Relaxed structures: Pmmn Cu3Sn(100) on Pnma Co2Si(001)

2 cells of Cu3Sn(100) on 3 of Co2Si(001), with [001] along [100]; the film is strained by +0.9% and +0.5% in the plane and −0.5% along its normal. The learned potential PET-MAD placed the film on the substrate, for up to three pairs of terminations. DFT then relaxed up to 6 Å on each side of the interface, with the rest of the substrate held and the rest of the film rigid, and the same atoms of each slab alone.

The interface (48 Co, 36 Cu, 24 Si and 12 Sn atoms), relaxed in r2SCAN+rVV10:
120
Lattice="0 4.7977 0 -10.9778 0 0 0 0 38.4" pbc="T T F"
Co -10.064 1.403 6.551
Co -6.404 1.403 6.551
Co -2.745 1.403 6.551
Si -10.066 3.732 6.704
Si -6.407 3.732 6.704
Si -2.747 3.732 6.704
Co -8.235 0.183 7.467
Co -4.576 0.183 7.467
Co -0.917 0.183 7.467
Co -8.236 2.614 7.821
Co -4.577 2.614 7.821
Co -0.918 2.614 7.821
Si -10.064 1.503 8.735
Si -6.405 1.503 8.735
Si -2.746 1.503 8.735
Co -10.064 3.973 8.998
Co -6.405 3.973 8.998
Co -2.745 3.973 8.998
Co -8.235 0.811 9.838
Co -4.576 0.811 9.838
Co -0.917 0.811 9.838
Si -8.233 3.324 10.12
Si -4.574 3.324 10.12
Si -0.915 3.324 10.12
Co -10.063 2.221 10.937
Co -6.404 2.221 10.937
Co -2.744 2.221 10.937
Co -10.063 4.617 11.369
Co -6.404 4.617 11.369
Co -2.745 4.617 11.369
Si -8.233 0.953 12.135
Si -4.574 0.953 12.135
Si -0.915 0.953 12.135
Co -8.233 3.225 12.421
Co -4.574 3.225 12.421
Co -0.915 3.225 12.421
Co -10.063 1.573 13.327
Co -6.404 1.573 13.327
Co -2.744 1.573 13.327
Si -10.063 3.844 13.612
Si -6.404 3.844 13.612
Si -2.744 3.844 13.612
Co -8.232 0.203 14.395
Co -4.575 0.201 14.391
Co -0.917 0.203 14.395
Co -8.233 2.6 14.828
Co -4.575 2.599 14.828
Co -0.916 2.6 14.828
Si -10.063 1.471 15.64
Si -6.404 1.472 15.64
Si -2.747 1.472 15.639
Co -10.064 3.986 15.902
Co -6.404 3.988 15.919
Co -2.747 3.988 15.917
Co -8.231 0.828 16.789
Co -4.576 0.82 16.782
Co -0.919 0.829 16.787
Si -8.239 3.32 17.054
Si -4.576 3.319 17.056
Si -0.912 3.321 17.054
Co -10.065 2.167 17.936
Co -6.399 2.201 17.949
Co -2.753 2.201 17.945
Co -10.066 4.588 18.297
Co -6.409 4.61 18.344
Co -2.743 4.61 18.338
Si -4.575 1.105 19.017
Si -8.214 1.003 19.052
Si -0.94 1 19.051
Co -8.228 3.266 19.287
Co -0.928 3.263 19.287
Co -4.571 3.372 19.311
Cu -2.854 2.139 20.612
Cu -6.305 2.152 20.617
Sn -10.073 4.151 20.908
Cu -7.178 4.584 20.969
Cu -2.019 4.571 20.953
Cu -8.778 1.808 21.222
Cu -0.392 1.796 21.223
Sn -4.6 4.591 21.468
Cu -4.591 2.322 22.984
Sn -7.33 2.93 23.148
Sn -1.855 2.924 23.138
Cu -8.835 0.384 23.203
Cu -0.356 0.378 23.204
Cu -6.318 0.573 23.213
Cu -2.87 0.563 23.207
Cu -10.082 2.662 23.243
Sn -4.593 4.38 25.228
Cu -8.728 1.916 25.3
Cu -0.465 1.915 25.296
Cu -5.925 1.979 25.288
Cu -3.256 1.976 25.285
Cu -7.341 4.576 25.348
Cu -1.847 4.57 25.346
Sn -10.083 4.317 25.383
Cu -8.684 0.462 27.448
Cu -5.995 0.464 27.447
Cu -3.195 0.462 27.448
Cu -0.506 0.464 27.447
Sn -7.338 2.85 27.407
Sn -1.849 2.85 27.407
Cu -10.083 2.622 27.463
Cu -4.594 2.622 27.463
Cu -7.338 4.484 29.545
Cu -1.849 4.484 29.545
Cu -8.653 1.981 29.563
Cu -6.022 1.982 29.564
Cu -3.164 1.981 29.563
Cu -0.533 1.982 29.564
Sn -10.083 4.38 29.558
Sn -4.595 4.38 29.558
Cu -8.651 0.451 31.602
Cu -6.03 0.454 31.604
Cu -3.162 0.451 31.602
Cu -0.541 0.454 31.604
Cu -10.081 2.632 31.597
Cu -4.592 2.632 31.597
Sn -7.34 2.838 31.936
Sn -1.851 2.838 31.936

The strained slab of Pmmn Cu3Sn(100) alone (36 Cu and 12 Sn atoms), relaxed in r2SCAN+rVV10:
48
Lattice="0 4.7977 0 -10.9778 0 0 0 0 25.6" pbc="T T F"
Sn -10.082 4.351 7.23
Sn -4.604 4.35 7.23
Cu -8.739 1.933 7.539
Cu -5.948 1.933 7.539
Cu -3.284 1.929 7.54
Cu -0.426 1.929 7.54
Cu -7.344 4.551 7.536
Cu -1.854 4.578 7.541
Cu -8.778 0.413 9.597
Cu -5.909 0.413 9.596
Cu -3.294 0.411 9.598
Cu -0.416 0.41 9.598
Cu -10.086 2.708 9.593
Cu -4.601 2.708 9.593
Sn -7.344 2.834 9.595
Sn -1.855 2.83 9.575
Cu -8.758 1.924 11.712
Cu -5.929 1.924 11.712
Cu -3.257 1.925 11.707
Cu -0.453 1.925 11.706
Cu -7.344 4.589 11.704
Cu -1.856 4.577 11.699
Sn -10.089 4.321 11.773
Sn -4.6 4.321 11.773
Sn -7.344 2.842 13.819
Sn -1.855 2.842 13.819
Cu -8.69 0.454 13.86
Cu -6.001 0.456 13.859
Cu -3.201 0.454 13.86
Cu -0.512 0.456 13.859
Cu -10.089 2.614 13.876
Cu -4.6 2.614 13.876
Cu -8.66 1.973 15.975
Cu -6.028 1.974 15.976
Cu -3.171 1.973 15.975
Cu -0.539 1.974 15.976
Sn -10.09 4.372 15.97
Sn -4.601 4.372 15.97
Cu -7.344 4.476 15.957
Cu -1.855 4.476 15.957
Cu -8.657 0.442 18.014
Cu -6.036 0.446 18.016
Cu -3.168 0.442 18.014
Cu -0.547 0.446 18.016
Cu -10.088 2.623 18.009
Cu -4.599 2.623 18.009
Sn -7.347 2.83 18.348
Sn -1.858 2.83 18.348
